Relaxed structures from a DFT study of Sb on W's site at the top of the slip by 1/2[11-1] on (112) in W (Im-3m)

They can include metastable forms and reference structures, such as a clean host or a free molecule. Learned potentials proposed many of the starting structures, and made any amorphous part.

A guest at one site (SbW101), relaxed in r2SCAN with the slip held:
102
Lattice="0 -8.9631 0 8.2331 4.4815 0 0.6495 -2.2408 22.1807" pbc="T T T"
W 0.915 -6.723 0.546
W 3.658 -6.722 0.547
W 0.915 -2.24 0.546
W 3.659 -2.241 0.547
W 6.403 -2.242 0.545
W 6.404 2.242 0.546
W 1.827 -4.481 1.839
W 4.576 -4.482 1.841
W 7.318 -4.482 1.84
W 1.831 0 1.842
W 4.574 0.001 1.837
W 7.318 0 1.839
W 2.746 -6.723 3.132
W 2.745 -2.24 3.132
W 5.489 -2.239 3.133
W 8.232 -2.241 3.131
W 5.489 2.239 3.133
W 8.232 2.241 3.131
W 0.916 -8.963 4.425
W 0.914 -4.482 4.425
W 3.655 -4.482 4.422
W 6.406 -4.482 4.434
W 3.661 0.001 4.423
W 6.403 0 4.425
W 1.828 -6.72 5.719
W 4.576 -6.722 5.722
W 1.828 -2.242 5.719
W 4.575 -2.242 5.721
W 7.318 -2.245 5.712
W 7.319 2.245 5.712
W 2.745 -4.482 6.994
W 5.462 -4.48 6.991
W 8.221 -4.481 7.012
W 2.762 -0.001 6.985
W 5.509 -0.001 6.997
W 8.234 0 6.992
W 0.91 -6.703 8.302
W 3.669 -6.731 8.31
W 0.906 -2.261 8.302
W 3.665 -2.232 8.309
W 6.402 -2.25 8.3
W 6.402 2.251 8.3
Sb 1.846 -8.964 9.598
W 1.833 -4.483 9.564
W 4.532 -4.48 9.585
W 7.162 -4.48 9.593
W 4.732 -0.001 9.588
W 7.338 0 9.596
W 1.533 -6.684 11.105
W 4.331 -6.687 11.114
W 1.536 -2.283 11.105
W 4.333 -2.273 11.113
W 7.057 -2.224 11.106
W 7.063 2.226 11.106
W 2.479 -8.964 12.372
W 2.487 -4.482 12.393
W 5.231 -4.481 12.39
W 7.948 -4.483 12.419
W 5.213 0.001 12.371
W 7.983 0 12.399
W 0.65 -6.72 13.69
W 3.395 -6.718 13.688
W 6.135 -6.728 13.694
W 0.65 -2.242 13.691
W 3.396 -2.245 13.689
W 6.136 -2.235 13.694
W 1.565 -8.963 14.964
W 1.566 -4.481 14.967
W 4.311 -4.482 14.97
W 7.054 -4.481 14.969
W 4.303 -0.001 14.957
W 7.052 0 14.964
W 2.479 -6.723 16.261
W 5.223 -6.723 16.262
W 2.479 -2.241 16.261
W 5.223 -2.239 16.262
W 7.968 -2.24 16.264
W 7.968 2.24 16.264
W 0.649 -8.963 17.554
W 3.394 -8.963 17.553
W 0.649 -4.481 17.555
W 3.394 -4.481 17.554
W 6.14 -4.482 17.556
W 6.137 0 17.552
W 1.564 -6.722 18.848
W 4.309 -6.723 18.848
W 7.053 -6.722 18.849
W 1.564 -2.24 18.847
W 4.309 -2.24 18.847
W 7.053 -2.241 18.849
W 2.48 -8.963 20.14
W 2.479 -4.481 20.141
W 5.223 -4.483 20.14
W 7.968 -4.482 20.141
W 5.224 0.001 20.14
W 7.967 0 20.14
W 0.65 -6.723 21.434
W 3.394 -6.722 21.434
W 6.137 -6.723 21.434
W 0.651 -2.24 21.435
W 3.394 -2.24 21.433
W 6.138 -2.241 21.434

A guest at one site (SbW101), relaxed in r2SCAN with the slip held:
102
Lattice="0 -8.9631 0 8.2331 4.4815 0 0.6495 -2.2408 22.1807" pbc="T T T"
W 0.916 -6.723 0.547
W 3.66 -6.722 0.542
W 0.914 -2.24 0.544
W 3.66 -2.241 0.546
W 6.401 -2.241 0.544
W 6.404 2.241 0.546
W 1.831 -4.482 1.837
W 4.572 -4.483 1.836
W 7.318 -4.481 1.835
W 1.831 0 1.837
W 4.572 0.002 1.837
W 7.319 -0.001 1.835
W 2.742 -6.722 3.133
W 2.743 -2.241 3.127
W 5.494 -2.24 3.138
W 8.231 -2.24 3.126
W 5.489 2.241 3.13
W 8.233 2.24 3.13
W 0.915 -8.969 4.421
W 0.915 -4.476 4.421
W 3.663 -4.478 4.417
W 6.399 -4.479 4.416
W 3.664 -0.004 4.417
W 6.399 -0.002 4.416
W 1.839 -6.723 5.692
W 4.579 -6.722 5.714
W 1.838 -2.24 5.71
W 4.555 -2.24 5.715
W 7.32 -2.242 5.727
W 7.312 2.241 5.71
W 2.752 -4.488 7.002
W 5.491 -4.478 6.991
W 8.222 -4.517 6.979
W 2.753 0.006 7.002
W 5.493 -0.003 6.991
W 8.222 0.036 6.978
W 3.743 -6.722 8.299
W 0.92 -2.24 8.296
W 3.665 -2.243 8.294
W 6.321 -2.24 8.3
W 6.407 2.241 8.301
Sb 0.899 -6.722 8.377
W 1.862 -9.038 9.618
W 4.567 -4.479 9.604
W 7.295 -4.482 9.583
W 1.853 -4.408 9.619
W 4.57 -0.004 9.604
W 7.297 0.003 9.583
W 1.607 -6.721 11.109
W 4.31 -6.724 11.119
W 1.563 -2.242 11.129
W 4.296 -2.24 11.094
W 7.006 -2.237 11.128
W 7.07 2.239 11.089
W 2.478 -8.959 12.395
W 2.48 -4.487 12.395
W 5.225 -4.488 12.393
W 7.967 -4.477 12.39
W 5.224 0.007 12.394
W 7.966 -0.003 12.392
W 0.651 -6.722 13.679
W 3.395 -6.723 13.688
W 6.143 -6.722 13.689
W 0.649 -2.241 13.697
W 3.392 -2.241 13.69
W 6.134 -2.241 13.684
W 1.564 -8.96 14.971
W 1.564 -4.484 14.972
W 4.309 -4.481 14.971
W 7.053 -4.481 14.968
W 4.309 0 14.97
W 7.053 -0.002 14.97
W 2.478 -6.721 16.259
W 5.225 -6.722 16.26
W 2.48 -2.24 16.26
W 5.224 -2.242 16.261
W 7.966 -2.241 16.259
W 7.968 2.241 16.262
W 0.649 -8.963 17.555
W 3.395 -8.963 17.555
W 0.649 -4.481 17.555
W 3.394 -4.482 17.555
W 6.138 -4.482 17.555
W 6.138 0.001 17.555
W 1.565 -6.722 18.846
W 4.308 -6.722 18.847
W 7.052 -6.723 18.847
W 1.565 -2.241 18.846
W 4.309 -2.241 18.846
W 7.053 -2.24 18.848
W 2.478 -8.963 20.139
W 2.479 -4.481 20.141
W 5.223 -4.482 20.14
W 7.969 -4.481 20.141
W 5.223 0 20.141
W 7.968 0 20.14
W 0.649 -6.723 21.433
W 3.393 -6.722 21.431
W 6.139 -6.721 21.431
W 0.65 -2.24 21.432
W 3.394 -2.242 21.431
W 6.138 -2.241 21.431

A guest at one site (SbW101), relaxed in r2SCAN with the slip held:
102
Lattice="0 -8.9631 0 8.2331 4.4815 0 0.6495 -2.2408 22.1807" pbc="T T T"
W 0.915 -6.723 0.542
W 3.661 -6.722 0.544
W 0.915 -2.24 0.542
W 3.661 -2.241 0.543
W 6.401 -2.239 0.543
W 6.402 2.239 0.543
W 1.829 -4.481 1.836
W 4.574 -4.482 1.835
W 7.323 -4.482 1.843
W 1.826 0 1.826
W 4.573 0 1.838
W 7.319 0 1.839
W 2.744 -6.716 3.124
W 2.744 -2.247 3.123
W 5.495 -2.247 3.125
W 8.227 -2.244 3.12
W 5.495 2.247 3.125
W 8.227 2.245 3.12
W 0.91 -8.964 4.431
W 0.909 -4.481 4.422
W 3.668 -4.482 4.42
W 6.384 -4.481 4.428
W 3.674 0 4.368
W 6.41 0 4.421
W 1.816 -6.672 5.689
W 4.582 -6.728 5.728
W 1.818 -2.29 5.689
W 4.582 -2.236 5.726
W 7.323 -2.239 5.716
W 7.323 2.239 5.716
W 2.747 -4.481 7.008
W 5.491 -4.481 7.003
W 8.171 -4.482 6.992
Sb 2.745 0 7.013
W 5.546 0 7.008
W 8.231 -0.001 7.004
W 0.907 -6.719 8.295
W 3.672 -6.671 8.339
W 3.674 -2.292 8.342
W 0.902 -2.245 8.297
W 6.399 -2.237 8.314
W 6.4 2.237 8.315
W 1.802 -8.962 9.63
W 1.811 -4.483 9.607
W 4.606 -4.482 9.597
W 7.327 -4.478 9.598
W 4.56 -0.002 9.603
W 7.338 -0.001 9.6
W 1.566 -6.72 11.108
W 4.31 -6.722 11.11
W 1.574 -2.245 11.107
W 4.309 -2.243 11.112
W 7.047 -2.246 11.108
W 7.046 2.25 11.106
W 2.478 -8.964 12.391
W 2.477 -4.482 12.396
W 5.219 -4.482 12.396
W 7.969 -4.482 12.388
W 5.225 0.001 12.376
W 7.972 0 12.389
W 0.647 -6.723 13.689
W 3.395 -6.724 13.69
W 6.139 -6.723 13.69
W 0.648 -2.24 13.687
W 3.396 -2.238 13.69
W 6.138 -2.241 13.689
W 1.563 -8.963 14.97
W 1.566 -4.481 14.969
W 4.31 -4.482 14.971
W 7.053 -4.482 14.969
W 4.309 0 14.97
W 7.052 0.001 14.966
W 2.478 -6.722 16.261
W 5.224 -6.722 16.26
W 2.478 -2.241 16.261
W 5.224 -2.24 16.261
W 7.968 -2.24 16.261
W 7.969 2.24 16.262
W 0.649 -8.963 17.554
W 3.393 -8.962 17.552
W 0.649 -4.482 17.552
W 3.394 -4.482 17.553
W 6.139 -4.482 17.553
W 6.139 0 17.554
W 1.565 -6.723 18.846
W 4.309 -6.723 18.846
W 7.053 -6.723 18.845
W 1.565 -2.24 18.846
W 4.308 -2.24 18.844
W 7.052 -2.241 18.846
W 2.479 -8.964 20.14
W 2.479 -4.481 20.138
W 5.223 -4.482 20.137
W 7.968 -4.483 20.139
W 5.222 0.001 20.137
W 7.969 0.001 20.138
W 0.649 -6.722 21.432
W 3.393 -6.722 21.431
W 6.139 -6.722 21.433
W 0.647 -2.241 21.432
W 3.395 -2.241 21.434
W 6.14 -2.241 21.428

A guest at one site (SbW101), relaxed in r2SCAN with the slip held:
102
Lattice="0 -8.9631 0 8.2331 4.4815 0 0.6495 -2.2408 22.1807" pbc="T T T"
W 3.717 -6.723 0.549
W 0.914 -2.241 0.547
W 3.667 -2.241 0.544
W 6.346 -2.24 0.546
Sb 0.915 -6.722 0.551
W 6.396 2.241 0.552
W 4.567 -4.481 1.85
W 7.31 -4.477 1.843
W 7.31 -0.004 1.843
W 1.844 -4.431 1.869
W 1.845 -0.051 1.869
W 4.567 -0.001 1.85
W 2.747 -6.722 3.139
W 2.75 -2.24 3.142
W 5.481 -2.241 3.144
W 5.509 2.241 3.137
W 8.226 2.24 3.144
W 8.219 -2.24 3.192
W 0.914 -8.97 4.439
W 0.916 -4.474 4.44
W 3.664 -4.485 4.44
W 6.398 -4.487 4.438
W 3.664 0.004 4.441
W 6.398 0.005 4.438
W 1.834 -6.723 5.737
W 4.569 -6.723 5.72
W 1.831 -2.241 5.726
W 4.574 -2.24 5.725
W 7.318 -2.24 5.727
W 7.318 2.241 5.729
W 2.745 -4.482 7.008
W 5.49 -4.48 7.007
W 8.232 -4.481 7.007
W 2.744 0 7.009
W 5.49 -0.001 7.008
W 8.232 0 7.007
W 0.913 -6.722 8.301
W 3.663 -6.722 8.304
W 0.914 -2.241 8.305
W 3.659 -2.241 8.307
W 6.403 -2.241 8.311
W 6.403 2.24 8.302
W 1.83 -8.962 9.591
W 1.829 -4.481 9.593
W 4.572 -4.483 9.593
W 7.318 -4.482 9.595
W 4.575 -0.001 9.595
W 7.318 0.002 9.594
W 1.562 -6.721 11.098
W 4.305 -6.721 11.098
W 1.568 -2.241 11.097
W 4.311 -2.243 11.097
W 7.052 -2.24 11.1
W 7.054 2.24 11.097
W 2.479 -8.963 12.382
W 2.479 -4.481 12.387
W 5.224 -4.482 12.385
W 7.969 -4.482 12.386
W 5.222 0 12.387
W 7.969 0.001 12.387
W 0.649 -6.723 13.684
W 3.394 -6.721 13.682
W 6.138 -6.721 13.682
W 0.649 -2.24 13.682
W 3.394 -2.242 13.682
W 6.139 -2.241 13.683
W 1.567 -8.963 14.963
W 1.563 -4.481 14.962
W 4.31 -4.481 14.964
W 7.051 -4.481 14.963
W 4.309 0 14.958
W 7.052 0 14.962
W 2.48 -6.722 16.256
W 5.222 -6.723 16.256
W 2.48 -2.241 16.255
W 5.222 -2.24 16.256
W 7.968 -2.242 16.254
W 7.968 2.242 16.253
W 0.645 -8.963 17.539
W 3.394 -8.963 17.548
W 3.393 -4.482 17.547
W 0.648 -4.481 17.551
W 6.142 -4.482 17.556
W 6.14 0 17.551
W 1.564 -6.715 18.837
W 4.314 -6.717 18.837
W 7.048 -6.718 18.834
W 1.563 -2.249 18.837
W 4.314 -2.246 18.836
W 7.048 -2.244 18.835
W 2.492 -8.963 20.083
W 2.488 -4.481 20.131
W 5.203 -4.481 20.139
W 7.964 -4.481 20.136
W 5.231 0 20.131
W 7.963 0 20.135
W 0.636 -6.674 21.407
W 3.402 -6.728 21.434
W 6.144 -6.723 21.426
W 0.636 -2.289 21.406
W 3.402 -2.236 21.433
W 6.144 -2.24 21.426

A guest at one site (SbW101), relaxed in r2SCAN with the slip held:
102
Lattice="0 -8.9631 0 8.2331 4.4815 0 0.6495 -2.2408 22.1807" pbc="T T T"
W 6.395 -2.235 0.549
W 6.396 2.236 0.549
W 0.929 -6.773 0.576
W 3.653 -6.722 0.557
W 0.929 -2.192 0.576
W 3.653 -2.241 0.557
W 1.833 -4.482 1.845
W 4.596 -4.481 1.843
W 1.835 0 1.848
W 7.31 -4.482 1.85
W 4.566 0 1.85
W 7.304 0 1.898
W 2.75 -6.719 3.147
W 2.75 -2.244 3.147
W 5.483 -2.247 3.145
W 8.233 -2.248 3.146
W 5.483 2.246 3.146
W 8.234 2.249 3.146
W 0.917 -8.963 4.432
W 0.919 -4.481 4.443
W 3.655 -4.481 4.426
W 6.403 -4.482 4.435
W 3.658 0 4.431
W 6.404 0 4.434
W 1.829 -6.722 5.729
W 4.575 -6.724 5.727
W 1.83 -2.242 5.729
W 4.575 -2.239 5.727
W 7.317 -2.241 5.727
W 7.317 2.241 5.727
W 2.747 -4.482 7.005
W 5.488 -4.482 7.003
W 8.234 -4.482 7.006
W 2.745 0 7.006
W 5.488 0.001 7.01
W 8.23 0 7.005
W 0.915 -6.722 8.303
W 3.659 -6.721 8.307
W 0.916 -2.242 8.304
W 3.659 -2.242 8.306
W 6.403 -2.242 8.306
W 6.404 2.243 8.306
W 1.831 -8.964 9.59
W 1.826 -4.482 9.591
W 4.571 -4.48 9.592
W 7.319 -4.481 9.591
W 4.576 -0.001 9.59
W 7.32 0.001 9.594
W 1.563 -6.724 11.094
W 4.306 -6.722 11.098
W 1.564 -2.241 11.098
W 4.311 -2.242 11.096
W 7.056 -2.24 11.097
W 7.051 2.242 11.098
W 2.479 -8.965 12.382
W 2.479 -4.481 12.382
W 5.224 -4.48 12.382
W 7.967 -4.481 12.384
W 5.224 -0.001 12.381
W 7.968 0 12.385
W 0.653 -6.722 13.683
W 3.395 -6.723 13.678
W 6.137 -6.723 13.682
W 0.648 -2.24 13.682
W 3.394 -2.241 13.685
W 6.136 -2.24 13.684
W 1.565 -8.964 14.961
W 1.565 -4.481 14.961
W 4.307 -4.483 14.962
W 7.053 -4.481 14.959
W 4.308 0.002 14.961
W 7.053 -0.001 14.959
W 7.964 -2.241 16.245
W 2.479 -6.722 16.255
W 5.225 -6.722 16.257
W 2.479 -2.241 16.254
W 5.228 -2.241 16.263
W 7.966 2.241 16.257
W 0.649 -8.971 17.542
W 3.4 -8.968 17.543
W 0.65 -4.474 17.542
W 3.4 -4.475 17.543
W 6.133 -4.478 17.541
W 6.133 -0.004 17.541
W 1.578 -6.722 18.79
W 4.317 -6.723 18.838
W 7.048 -6.723 18.841
W 1.572 -2.24 18.838
W 4.287 -2.241 18.846
W 7.05 -2.24 18.843
W 2.487 -8.959 20.139
W 2.488 -4.487 20.14
W 5.23 -4.482 20.131
W 7.954 -4.531 20.113
W 5.229 0 20.131
W 7.954 0.05 20.113
Sb 0.649 -6.722 21.434
W 3.451 -6.723 21.435
W 6.131 -6.722 21.438
W 0.649 -2.241 21.434
W 3.401 -2.241 21.43
W 6.081 -2.24 21.434
